Relaxed structures from a DFT study of the reaction H2(g) + Cl* → H* + HCl(g) (exchange with a surface group; the molecule's H atom bonds to the surface group's Cl atom, and the rest of the molecule stays on the surface) at a surface Ga atom on otherwise H-covered GaN(0001)

They can include metastable forms and reference structures, such as a clean host or a free molecule. Learned potentials proposed many of the starting structures, and made any amorphous part.

A slab (B3F9Ga48H18N48), relaxed in r2SCAN+rVV10 with the first 45 atoms held:
126
Lattice="11.0051 0 0 -5.5026 9.5307 0 0 0 25" pbc="T T F"
F 3.091 1.156 6
F 8.459 2.099 6
F -0.544 3.099 6
F -2.412 4.332 6
F 2.956 5.276 6
F 4.958 6.276 6
F 3.091 7.509 6
F -2.546 8.453 6
F -0.544 9.453 6
B 3.668 0 6.457
B -1.834 3.177 6.457
B 3.668 6.354 6.457
H 9.171 0 6.987
H 0.917 1.588 6.987
H 6.42 1.588 6.987
H 3.668 3.177 6.987
H 0.917 4.765 6.987
H 6.42 4.765 6.987
H -1.834 6.354 6.987
H -4.585 7.942 6.987
H 0.917 7.942 6.987
N 3.668 0 7.997
N 9.171 0 7.997
N 0.917 1.588 7.997
N 6.42 1.588 7.997
N -1.834 3.177 7.997
N 3.668 3.177 7.997
N 0.917 4.765 7.997
N 6.42 4.765 7.997
N -1.834 6.354 7.997
N 3.668 6.354 7.997
N -4.585 7.942 7.997
N 0.917 7.942 7.997
Ga 1.834 0 8.635
Ga 7.337 0 8.635
Ga -0.917 1.588 8.635
Ga 4.586 1.588 8.635
Ga 1.834 3.177 8.635
Ga 7.337 3.177 8.635
Ga -0.917 4.765 8.635
Ga 4.585 4.765 8.635
Ga -3.668 6.354 8.635
Ga 1.834 6.354 8.635
Ga -0.917 7.942 8.635
Ga 4.585 7.942 8.635
N 1.83 0 10.579
N 7.337 0 10.566
N -0.915 1.585 10.579
N 4.587 1.592 10.58
N 1.834 3.177 10.566
N 7.332 3.177 10.58
N -0.915 4.769 10.58
N 4.588 4.762 10.58
N -3.668 6.354 10.566
N 1.83 6.354 10.579
N -0.915 7.939 10.579
N 4.587 7.946 10.58
Ga 3.669 0 11.224
Ga 9.17 0 11.226
Ga 0.918 1.589 11.226
Ga 6.42 1.587 11.226
Ga -1.834 3.177 11.224
Ga 3.667 3.177 11.226
Ga 0.917 4.764 11.226
Ga 6.42 4.766 11.226
Ga -1.835 6.354 11.226
Ga 3.668 6.354 11.224
Ga -4.585 7.941 11.226
Ga 0.918 7.943 11.226
N 3.669 0 13.188
N 9.164 0 13.161
N 0.921 1.594 13.161
N 6.423 1.583 13.161
N -1.834 3.177 13.188
N 3.662 3.177 13.162
N 0.92 4.76 13.162
N 6.423 4.771 13.162
N -1.841 6.354 13.162
N 3.668 6.354 13.188
N -4.582 7.936 13.161
N 0.92 7.948 13.162
Ga 1.807 0 13.805
Ga -0.903 1.565 13.805
Ga 4.599 1.612 13.805
Ga 7.309 3.177 13.805
Ga 4.599 4.741 13.805
Ga -0.904 4.789 13.805
Ga 1.807 6.354 13.805
Ga -0.903 7.919 13.805
Ga 4.599 7.966 13.805
Ga 7.337 0 13.854
Ga 1.834 3.177 13.854
Ga -3.668 6.354 13.854
N 1.81 0 15.764
N 7.337 0 15.763
N -0.905 1.568 15.763
N 4.598 1.609 15.764
N 1.834 3.177 15.764
N 7.312 3.177 15.763
N 4.598 4.745 15.763
N -0.905 4.786 15.764
N -3.669 6.354 15.763
N 1.81 6.354 15.763
N -0.905 7.922 15.764
N 4.597 7.963 15.764
Ga 3.668 0 16.042
Ga -1.834 3.177 16.04
Ga 3.669 6.354 16.041
Ga 9.146 0 16.52
Ga 0.93 1.61 16.521
Ga 6.432 1.567 16.52
Ga 3.644 3.177 16.52
Ga 0.93 4.744 16.52
Ga 6.432 4.787 16.521
Ga -1.859 6.354 16.52
Ga -4.573 7.921 16.52
Ga 0.929 7.964 16.52
H 9.177 0 18.067
H 0.914 1.583 18.067
H 6.416 1.594 18.067
H 3.675 3.177 18.067
H 0.914 4.771 18.067
H 6.416 4.76 18.067
H -1.828 6.354 18.067
H -4.589 7.948 18.067
H 0.914 7.937 18.067

A slab (B3ClF9Ga48H19N48), relaxed in r2SCAN+rVV10 with the first 45 atoms held:
128
Lattice="11.0051 0 0 -5.5026 9.5307 0 0 0 25" pbc="T T F"
F 3.091 1.156 6
F 8.459 2.099 6
F -0.544 3.099 6
F -2.412 4.332 6
F 2.956 5.276 6
F 4.958 6.276 6
F 3.091 7.509 6
F -2.546 8.453 6
F -0.544 9.453 6
B 3.668 0 6.457
B -1.834 3.177 6.457
B 3.668 6.354 6.457
H 9.171 0 6.987
H 0.917 1.588 6.987
H 6.42 1.588 6.987
H 3.668 3.177 6.987
H 0.917 4.765 6.987
H 6.42 4.765 6.987
H -1.834 6.354 6.987
H -4.585 7.942 6.987
H 0.917 7.942 6.987
N 3.668 0 7.997
N 9.171 0 7.997
N 0.917 1.588 7.997
N 6.42 1.588 7.997
N -1.834 3.177 7.997
N 3.668 3.177 7.997
N 0.917 4.765 7.997
N 6.42 4.765 7.997
N -1.834 6.354 7.997
N 3.668 6.354 7.997
N -4.585 7.942 7.997
N 0.917 7.942 7.997
Ga 1.834 0 8.635
Ga 7.337 0 8.635
Ga -0.917 1.588 8.635
Ga 4.586 1.588 8.635
Ga 1.834 3.177 8.635
Ga 7.337 3.177 8.635
Ga -0.917 4.765 8.635
Ga 4.585 4.765 8.635
Ga -3.668 6.354 8.635
Ga 1.834 6.354 8.635
Ga -0.917 7.942 8.635
Ga 4.585 7.942 8.635
N 1.83 0 10.578
N 7.336 -0.001 10.566
N -0.915 1.585 10.58
N 4.587 1.593 10.58
N 1.835 3.177 10.568
N 7.332 3.176 10.579
N -0.915 4.77 10.579
N 4.587 4.761 10.581
N -3.668 6.355 10.566
N 1.83 6.354 10.58
N -0.914 7.939 10.578
N 4.588 7.945 10.579
Ga 3.668 0 11.222
Ga 9.17 -0.001 11.225
Ga 0.918 1.588 11.227
Ga 6.42 1.587 11.225
Ga -1.834 3.177 11.223
Ga 3.667 3.176 11.231
Ga 0.917 4.765 11.226
Ga 6.421 4.767 11.224
Ga -1.835 6.356 11.226
Ga 3.668 6.355 11.224
Ga -4.585 7.943 11.228
Ga 0.917 7.943 11.228
N 3.668 0 13.18
N 0.921 1.592 13.163
N 6.423 1.581 13.16
N -1.835 3.177 13.186
N 3.662 3.175 13.173
N 0.919 4.761 13.162
N 6.425 4.772 13.159
N -1.84 6.358 13.16
N 3.668 6.355 13.189
N -4.581 7.941 13.163
N 0.919 7.946 13.163
N 3.663 9.529 13.16
Ga 1.816 0.001 13.816
Ga 4.599 1.597 13.806
Ga 10.1 1.564 13.802
Ga 1.824 3.176 13.849
Ga 7.308 3.176 13.803
Ga 4.604 4.748 13.798
Ga -0.907 4.792 13.802
Ga 1.806 6.354 13.809
Ga -0.907 7.927 13.813
Ga 4.601 7.966 13.807
Ga -3.667 6.357 13.85
Ga 1.835 9.528 13.851
N 1.816 0.004 15.766
N 4.604 1.6 15.765
N 10.095 1.567 15.758
N 1.822 3.177 15.77
N 7.311 3.177 15.761
N -0.91 4.788 15.759
N 4.606 4.75 15.766
N 1.811 6.349 15.769
N -3.667 6.357 15.758
N -0.905 7.929 15.762
N 4.599 7.961 15.766
N 1.836 9.526 15.758
Ga 9.169 3.177 16.038
Ga 3.667 6.356 16.056
Ga -1.836 9.529 16.132
Ga 3.648 3.175 16.408
Ga 9.145 -0.001 16.52
Ga 0.918 1.599 16.528
Ga 6.444 1.565 16.523
Ga 0.917 4.75 16.534
Ga 6.448 4.79 16.528
Ga -1.857 6.359 16.511
Ga -4.57 7.924 16.518
Ga 0.927 7.964 16.517
H 0.867 1.559 18.07
H 6.457 1.566 18.067
H 0.856 4.786 18.074
H 6.467 4.78 18.071
H -1.829 6.387 18.06
H -4.573 7.949 18.065
H 0.904 7.944 18.065
H 3.674 9.529 18.066
H 3.689 0.392 18.343
H -1.801 9.162 18.309
Cl 3.671 3.157 18.585
